Relaxed point defects in ScAl3N4 (Cm)

Each is one defect in a periodic cell, named by the atoms that it adds and removes. Nearby atoms may have rearranged, and its site needn't be the most stable one. Unless it was free, the lattice is the bulk crystal's, which may come from another functional.

One interstitial N atom (Al24N33Sc8, net moment 1 μB), relaxed in r2SCAN with the lattice free:
65
Lattice="2.7112 -6.4209 -4.8868 -2.6935 -6.471 4.9622 -17.0151 -0.0339 9.8331" pbc="T T T"
Al 1.327 -8.035 -2.479
Al 1.272 -4.788 -2.492
N -1.871 -6.439 -1.004
Al -2.744 -4.793 -0.468
Al -2.714 -8.096 -0.411
Sc -0.021 -9.638 -0.005
Sc -0.032 -6.43 0.003
Sc -0.022 -3.191 -0.007
N -5.723 -6.439 1.246
N -3.12 -4.817 1.444
N -3.118 -11.279 1.513
N -3.107 -8.081 1.495
N -3.097 -1.615 1.451
Al -4.066 -3.219 2.024
Al -4.066 -9.675 2.085
Al -4.023 -6.447 2.094
Al -1.391 -8.065 2.407
Al -7.17 -6.453 2.428
Al -1.405 -4.806 2.359
N -7.049 -11.274 3.494
N -7.074 -8.053 3.47
N -7.054 -4.861 3.457
N -7.013 -1.705 3.517
N -10.294 -4.785 3.83
N -10.361 -8.011 3.901
N -4.529 -3.255 3.89
N -4.531 -9.669 3.951
N -4.47 -6.468 3.963
Al -11.273 -6.355 4.183
Al -5.428 -8.047 4.463
Al -5.412 -4.875 4.453
Sc -8.541 -8.072 4.94
Sc -8.511 -4.868 4.931
Sc -8.511 -1.642 4.936
Sc -8.512 -11.316 4.954
Sc -14.16 -6.429 5
N -12.004 -6.12 5.896
N -14.366 -4.747 6.131
N -8.469 -3.258 6.15
N -8.452 -9.69 6.157
N -14.22 -8.078 6.209
N -8.414 -6.479 6.162
N -11.574 -9.735 6.406
N -11.63 -3.187 6.395
N -11.385 -6.891 6.865
Al -12.695 -4.671 6.942
Al -12.568 -1.59 6.922
Al -12.528 -11.3 6.951
Al -6.728 -6.479 6.979
Al -12.613 -8.28 7.129
Al -9.897 -3.25 7.346
Al -9.849 -9.726 7.395
Al -9.648 -6.545 7.533
N -15.575 -9.692 8.372
N -15.597 -6.446 8.358
N -15.597 -3.204 8.355
N -13.056 -4.841 8.808
N -13.077 -8.125 8.95
Al -13.97 -9.719 9.418
Al -13.964 -6.472 9.357
Al -13.971 -3.219 9.351
N -16.949 -4.845 11.026
N -16.955 -8.07 11.056
N -14.301 -6.478 11.3
N -18.329 -6.453 13.14
